Relaxed structures: Pm-3m SrZrO3(110) on Pnma SnS(100)

3 cells of SrZrO3(110) on 4 of SnS(100), with [001] along [010]; the film is strained by +0.8% and −4.3% in the plane and +0.9% along its normal. The learned potential PET-MAD placed the film on the substrate, for up to three pairs of terminations. DFT then relaxed up to 6 Å on each side of the interface, with the rest of the substrate held and the rest of the film rigid, and the same atoms of each slab alone.

The interface (63 O, 32 S, 32 Sn, 21 Sr and 21 Zr atoms), relaxed in r2SCAN+rVV10:
169
Lattice="3.9622 0 0 0 17.7036 0 0 0 56" pbc="T T F"
Sn 2.967 3.968 7.155
Sn 2.967 8.394 7.155
Sn 2.967 12.82 7.155
Sn 2.967 17.246 7.155
S 0.986 2.235 7.518
S 0.986 6.661 7.518
S 0.986 11.087 7.518
S 0.986 15.512 7.518
S 2.965 0.009 9.719
S 2.965 4.435 9.719
S 2.965 8.861 9.719
S 2.965 13.287 9.719
Sn 0.98 1.739 10.067
Sn 0.98 6.165 10.067
Sn 0.98 10.591 10.067
Sn 0.98 15.017 10.067
Sn 2.972 2.769 12.765
Sn 2.972 7.195 12.765
Sn 2.972 11.621 12.765
Sn 2.972 16.047 12.765
S 0.991 0.069 13.112
S 0.991 4.495 13.112
S 0.991 8.921 13.112
S 0.991 13.347 13.112
S 2.972 2.282 15.356
S 2.972 6.708 15.356
S 2.972 11.134 15.356
S 2.972 15.56 15.356
Sn 0.991 0.557 15.702
Sn 0.991 4.982 15.702
Sn 0.991 9.408 15.702
Sn 0.991 13.834 15.702
Sn 2.972 3.869 18.347
Sn 2.972 8.295 18.347
Sn 2.972 12.721 18.347
Sn 2.972 17.147 18.347
S 0.991 2.144 18.694
S 0.991 6.569 18.694
S 0.991 10.995 18.694
S 0.991 15.421 18.694
S 2.972 4.356 20.938
S 2.972 8.782 20.938
S 2.972 13.208 20.938
S 2.972 17.634 20.938
Sn 0.991 1.656 21.284
Sn 0.991 6.082 21.284
Sn 0.991 10.508 21.284
Sn 0.991 14.934 21.284
Sn 2.972 7.396 23.665
Sn 2.972 2.701 23.922
S 0.991 9.054 23.996
S 0.991 4.428 24.23
Sn 2.973 15.954 24.196
Sn 2.973 11.605 24.25
S 0.991 13.382 24.456
S 0.991 0.034 24.578
S 2.973 6.776 26.291
S 2.972 2.425 26.552
Sn 0.992 5.136 26.67
S 2.973 15.532 26.785
Sn 0.992 9.12 26.936
S 2.973 10.943 26.899
Sn 0.991 0.791 27.018
Sn 0.992 13.812 27.149
O 0.992 8.959 29.217
O 0.992 2.996 29.303
O 0.992 14.862 29.323
Sr 2.973 4.266 29.767
O 2.973 6.792 29.9
Sr 2.974 16.153 29.91
O 2.973 0.905 30.029
O 2.973 12.71 30.05
Sr 2.973 10.22 30.08
Zr 0.992 1.355 30.319
Zr 0.992 7.223 30.275
Zr 0.992 13.16 30.342
O 0.992 5.323 31.367
O 0.992 11.214 31.424
O 0.992 17.094 31.407
O 0.992 8.191 31.966
O 0.992 2.301 32.061
O 0.992 14.099 32.05
Zr 0.992 4.177 33.079
Zr 0.992 10.079 33.128
Zr 0.992 16.002 33.108
O 2.973 9.837 33.18
O 2.973 15.808 33.331
Sr 2.973 1.374 33.415
O 2.973 4.088 33.358
Sr 2.973 7.213 33.389
Sr 2.973 13.207 33.41
O 0.992 2.66 34.651
O 0.992 5.61 34.651
O 0.992 8.561 34.651
O 0.992 11.511 34.651
O 0.992 14.462 34.651
O 0.992 17.413 34.651
Zr 0.992 1.184 36.128
O 2.973 1.184 36.128
Sr 2.973 4.135 36.128
Zr 0.992 7.086 36.128
O 2.973 7.086 36.128
Sr 2.973 10.036 36.128
Zr 0.992 12.987 36.128
O 2.973 12.987 36.128
Sr 2.973 15.937 36.128
O 0.992 2.66 37.605
O 0.992 5.61 37.605
O 0.992 8.561 37.605
O 0.992 11.511 37.605
O 0.992 14.462 37.605
O 0.992 17.413 37.605
Sr 2.973 1.184 39.082
Zr 0.992 4.135 39.082
O 2.973 4.135 39.082
Sr 2.973 7.086 39.082
Zr 0.992 10.036 39.082
O 2.973 10.036 39.082
Sr 2.973 12.987 39.082
Zr 0.992 15.937 39.082
O 2.973 15.937 39.082
O 0.992 2.66 40.559
O 0.992 5.61 40.559
O 0.992 8.561 40.559
O 0.992 11.511 40.559
O 0.992 14.462 40.559
O 0.992 17.413 40.559
Zr 0.992 1.184 42.035
O 2.973 1.184 42.035
Sr 2.973 4.135 42.035
Zr 0.992 7.086 42.035
O 2.973 7.086 42.035
Sr 2.973 10.036 42.035
Zr 0.992 12.987 42.035
O 2.973 12.987 42.035
Sr 2.973 15.937 42.035
O 0.992 2.66 43.512
O 0.992 5.61 43.512
O 0.992 8.561 43.512
O 0.992 11.511 43.512
O 0.992 14.462 43.512
O 0.992 17.413 43.512
Sr 2.975 1.369 44.863
Sr 2.975 7.27 44.863
Sr 2.975 13.171 44.863
Zr 0.993 4.201 45.042
Zr 0.993 10.103 45.042
Zr 0.993 16.004 45.042
O 2.973 3.942 45.056
O 2.973 9.844 45.056
O 2.973 15.745 45.056
O 0.995 2.335 46.208
O 0.995 8.236 46.208
O 0.995 14.137 46.208
O 0.992 5.439 46.649
O 0.992 11.341 46.649
O 0.992 17.242 46.649
Zr 0.994 1.452 47.974
Sr 2.972 4.329 47.952
Zr 0.994 7.353 47.974
Sr 2.972 10.23 47.952
Zr 0.994 13.254 47.974
Sr 2.972 16.131 47.952
O 2.974 0.889 48.31
O 2.974 6.79 48.31
O 2.974 12.692 48.31
O 0.992 3.167 48.844
O 0.992 9.068 48.844
O 0.992 14.969 48.844

The strained slab of Pm-3m SrZrO3(110) alone (63 O, 21 Sr and 21 Zr atoms), relaxed in r2SCAN+rVV10:
105
Lattice="3.9622 0 0 0 17.7036 0 0 0 33.6" pbc="T T F"
O 0.992 3.172 7.043
O 0.992 9.073 7.043
O 0.992 14.974 7.043
O 2.973 0.899 7.574
O 2.973 6.801 7.574
O 2.973 12.702 7.574
Zr 0.992 1.457 7.908
Sr 2.973 4.339 7.92
Zr 0.992 7.358 7.908
Sr 2.973 10.24 7.92
Zr 0.992 13.259 7.908
Sr 2.973 16.141 7.92
O 0.992 5.454 9.236
O 0.992 11.355 9.236
O 0.992 17.257 9.236
O 0.991 2.349 9.674
O 0.991 8.25 9.673
O 0.991 14.151 9.674
O 2.972 3.95 10.836
Zr 0.991 4.206 10.841
O 2.972 9.851 10.836
Zr 0.991 10.107 10.841
O 2.972 15.752 10.836
Zr 0.991 16.008 10.841
Sr 2.972 1.368 11.019
Sr 2.972 7.269 11.019
Sr 2.972 13.17 11.019
O 0.991 2.664 12.37
O 0.991 5.615 12.37
O 0.991 8.565 12.37
O 0.991 11.516 12.37
O 0.991 14.467 12.37
O 0.991 17.417 12.37
Zr 0.991 1.189 13.847
O 2.972 1.189 13.847
Sr 2.972 4.139 13.847
Zr 0.991 7.09 13.847
O 2.972 7.09 13.847
Sr 2.972 10.041 13.847
Zr 0.991 12.991 13.847
O 2.972 12.991 13.847
Sr 2.972 15.942 13.847
O 0.991 2.664 15.324
O 0.991 5.615 15.324
O 0.991 8.565 15.324
O 0.991 11.516 15.324
O 0.991 14.467 15.324
O 0.991 17.417 15.324
Sr 2.972 1.189 16.8
Zr 0.991 4.139 16.8
O 2.972 4.139 16.8
Sr 2.972 7.09 16.8
Zr 0.991 10.041 16.8
O 2.972 10.041 16.8
Sr 2.972 12.991 16.8
Zr 0.991 15.942 16.8
O 2.972 15.942 16.8
O 0.991 2.664 18.277
O 0.991 5.615 18.277
O 0.991 8.565 18.277
O 0.991 11.516 18.277
O 0.991 14.467 18.277
O 0.991 17.417 18.277
Zr 0.991 1.189 19.754
O 2.972 1.189 19.754
Sr 2.972 4.139 19.754
Zr 0.991 7.09 19.754
O 2.972 7.09 19.754
Sr 2.972 10.041 19.754
Zr 0.991 12.991 19.754
O 2.972 12.991 19.754
Sr 2.972 15.942 19.754
O 0.991 2.664 21.231
O 0.991 5.615 21.231
O 0.991 8.565 21.231
O 0.991 11.516 21.231
O 0.991 14.467 21.231
O 0.991 17.417 21.231
Sr 2.973 1.373 22.581
Sr 2.973 7.274 22.581
Sr 2.973 13.175 22.581
O 2.972 3.947 22.775
Zr 0.991 4.206 22.761
O 2.972 9.848 22.775
Zr 0.991 10.107 22.761
O 2.972 15.749 22.775
Zr 0.991 16.008 22.761
O 0.994 2.34 23.927
O 0.994 8.241 23.927
O 0.994 14.142 23.927
O 0.99 5.444 24.368
O 0.99 11.345 24.368
O 0.99 17.246 24.368
Zr 0.992 1.456 25.693
Sr 2.97 4.333 25.671
Zr 0.992 7.357 25.693
Sr 2.97 10.235 25.671
Zr 0.992 13.258 25.693
Sr 2.97 16.136 25.671
O 2.973 0.894 26.029
O 2.973 6.795 26.029
O 2.973 12.696 26.029
O 0.99 3.171 26.563
O 0.99 9.072 26.563
O 0.99 14.974 26.563
